Relaxed structures: In0.625Ga0.375Sb/InSb on In0.625Ga0.375Sb(001)

Each layer is strained to the substrate's lattice, and an alloy is one quasirandom cell.

A superlattice of the two layers (Ga7In41Sb48), relaxed in r2SCAN:
96
Lattice="9.0085 0 0 0 9.0085 0 0 0 39.2114" pbc="T T T"
Ga 4.503 4.504 0.727
In 0.004 0 0.771
In 4.501 0 0.768
In 0.005 4.504 0.765
Sb 2.368 4.504 2.314
Sb 6.645 4.504 2.29
Sb 2.254 0 2.443
Sb 6.756 0 2.42
In 2.298 2.294 4.05
In 6.716 2.295 4.015
In 2.298 6.715 4.05
In 6.716 6.714 4.015
Sb 8.99 2.359 5.644
Sb 8.99 6.649 5.644
Sb 4.529 2.252 5.762
Sb 4.529 6.757 5.762
Ga 4.542 0 7.222
In 8.965 0 7.198
Ga 4.536 4.504 7.21
Ga 8.967 4.504 7.196
Sb 2.245 4.504 8.581
Sb 2.348 0 8.687
Sb 6.751 4.504 8.74
Sb 6.654 0 8.844
In 2.283 2.29 10.283
Ga 6.717 2.288 10.272
In 2.283 6.718 10.283
Ga 6.716 6.721 10.273
Sb 8.908 2.254 11.77
Sb 8.908 6.755 11.77
Sb 4.598 2.358 11.886
Sb 4.598 6.65 11.887
In 4.543 0 13.436
In 8.967 0 13.431
In 8.975 4.504 13.435
Ga 4.549 4.504 13.455
Sb 2.25 0 15.044
Sb 2.347 4.504 14.959
Sb 6.67 4.504 15.047
Sb 6.756 0 15.135
In 2.274 2.277 16.681
In 6.74 2.279 16.743
In 2.274 6.731 16.681
In 6.74 6.73 16.743
Sb 0.019 2.274 18.353
Sb 4.489 2.255 18.397
Sb 0.019 6.735 18.353
Sb 4.489 6.754 18.397
In 0.01 0 19.999
In 4.496 0 20.057
In 0.01 4.504 20.052
In 4.495 4.504 20.061
Sb 2.237 0 21.705
Sb 6.773 0 21.687
Sb 2.25 4.504 21.726
Sb 6.76 4.504 21.706
In 2.249 2.246 23.376
In 6.762 2.247 23.363
In 2.249 6.762 23.376
In 6.762 6.762 23.363
Sb 4.509 2.248 25.03
Sb 9.007 2.251 25.038
Sb 4.509 6.76 25.03
Sb 9.007 6.758 25.038
In 0 0 26.701
In 4.507 0 26.698
In -0.001 4.504 26.699
In 4.507 4.504 26.693
Sb 2.254 0 28.361
Sb 6.757 0 28.363
Sb 2.253 4.504 28.361
Sb 6.757 4.504 28.364
In 2.251 2.251 30.026
In 6.759 2.251 30.028
In 2.251 6.758 30.026
In 6.759 6.758 30.028
Sb 0.001 2.245 31.697
Sb 4.505 2.25 31.687
Sb 0.001 6.764 31.697
Sb 4.505 6.759 31.687
In 4.507 4.504 33.346
In 0 0 33.381
In 4.506 0 33.354
In 0 4.504 33.351
Sb 2.27 0 35.037
Sb 6.741 0 35.041
Sb 2.255 4.504 35.007
Sb 6.755 4.504 35.011
In 2.275 2.266 36.686
In 6.736 2.266 36.693
In 2.275 6.742 36.686
In 6.736 6.742 36.693
Sb 0.005 2.25 38.32
Sb 0.005 6.758 38.32
Sb 4.501 2.336 38.396
Sb 4.501 6.672 38.396
